Relaxed surfaces of Sc9B16Hg4 (P-6m2)

Miller indices refer to the conventional cell with roughly a = 3.2 Å, c = 41.5 Å. A slab's termination, or an adsorbate's site, needn't be the most stable one. Unless it was free, the lattice is the bulk crystal's, which may come from another functional.

A (10-14) slab (64 B, 16 Hg and 36 Sc atoms), relaxed in r2SCAN with the first 64 atoms held:
116
Lattice="3.1592 0 0 0 42.9213 0 0 0 28.9621" pbc="T T F"
B 0 28.665 11.792
B 0 35.957 11.828
B 1.58 39.592 11.844
B 1.58 3.942 11.875
B 0 7.581 11.891
Hg 1.58 18.423 11.92
Sc 0 2.011 12.309
Sc 1.58 12.851 12.338
Sc 1.58 34.016 12.26
B 1.58 0.074 12.741
Hg 1.58 21.243 12.664
B 1.58 28.425 12.672
B 0 32.085 12.694
B 0 39.36 12.725
B 1.58 7.347 12.773
B 0 11.001 12.793
Sc 0 26.582 13.129
Sc 0 5.417 13.207
Sc 1.58 37.423 13.158
Hg 1.58 23.997 13.39
B 1.58 3.476 13.638
B 1.58 31.854 13.576
B 0 35.492 13.592
B 0 42.763 13.623
B 1.58 10.776 13.677
Hg 0 14.971 13.84
Sc 0 29.924 14.01
Sc 0 8.812 14.102
Sc 1.58 40.829 14.056
B 1.58 27.967 14.437
B 0 3.244 14.52
B 1.58 6.883 14.536
B 1.58 35.259 14.474
B 0 38.895 14.489
Hg 0 17.725 14.566
Sc 0 33.318 14.905
Sc 1.58 1.313 14.954
Sc 0 12.154 14.983
Hg 0 20.546 15.31
B 0 27.727 15.317
B 1.58 31.388 15.339
B 0 6.65 15.418
B 1.58 10.304 15.438
B 1.58 38.662 15.371
B 0 42.298 15.386
Sc 1.58 25.885 15.774
Sc 0 36.725 15.803
Sc 1.58 4.72 15.852
Hg 0 23.299 16.036
B 0 31.156 16.221
B 1.58 34.794 16.237
B 0 2.779 16.284
B 0 10.078 16.322
B 1.58 42.065 16.268
Hg 1.58 14.274 16.485
Sc 1.58 8.115 16.747
Sc 1.58 29.226 16.655
Sc 0 40.131 16.701
B 0 27.27 17.083
B 0 34.562 17.119
B 1.58 38.197 17.135
B 1.58 2.546 17.166
B 0 6.186 17.182
Hg 1.58 17.028 17.211
B 1.58 1.239 7.814
B 0 12.253 7.88
Sc 0 6.761 7.982
B 0 1.134 8.237
B 1.58 12.137 8.329
B 1.58 5.083 8.568
Sc 1.58 41.961 8.72
Sc 0 10.105 8.825
B 0 4.726 9.264
B 1.58 8.232 9.319
B 0 40.335 9.42
Sc 1.58 2.796 9.623
Sc 0 13.596 9.732
B 0 0.727 10.08
B 0 8.026 10.145
B 1.58 40.025 10.115
B 1.58 11.676 10.152
Sc 0 38.055 10.469
Sc 1.58 6.138 10.653
B 1.58 0.536 10.937
B 0 4.152 11.016
B 0 11.466 11.03
Hg 1.58 15.751 11.044
B 1.58 36.292 11.128
Sc 1.58 9.527 11.445
Sc 1.58 30.495 11.38
Sc 0 41.539 11.453
Sc 1.58 32.606 17.511
Sc 0 0.741 17.591
Sc 1.58 11.361 17.631
B 1.58 6.043 17.714
B 0 37.86 17.834
B 1.58 27.004 17.942
B 0 30.687 18.023
Hg 1.58 19.795 18.16
Sc 0 25.084 18.338
Sc 1.58 36.095 18.493
Hg 1.58 22.557 18.853
B 1.58 30.485 18.878
B 0 34.124 18.85
Hg 0 13.415 19.231
Sc 0 28.41 19.346
B 1.58 33.812 19.54
B 1.58 26.455 19.657
Hg 0 16.25 20.052
Sc 0 32.173 20.23
B 0 26.122 20.386
B 1.58 30.079 20.717
Hg 0 19.218 21.018
B 0 29.979 21.142
Sc 1.58 24.701 21.258
Hg 0 22.114 21.684
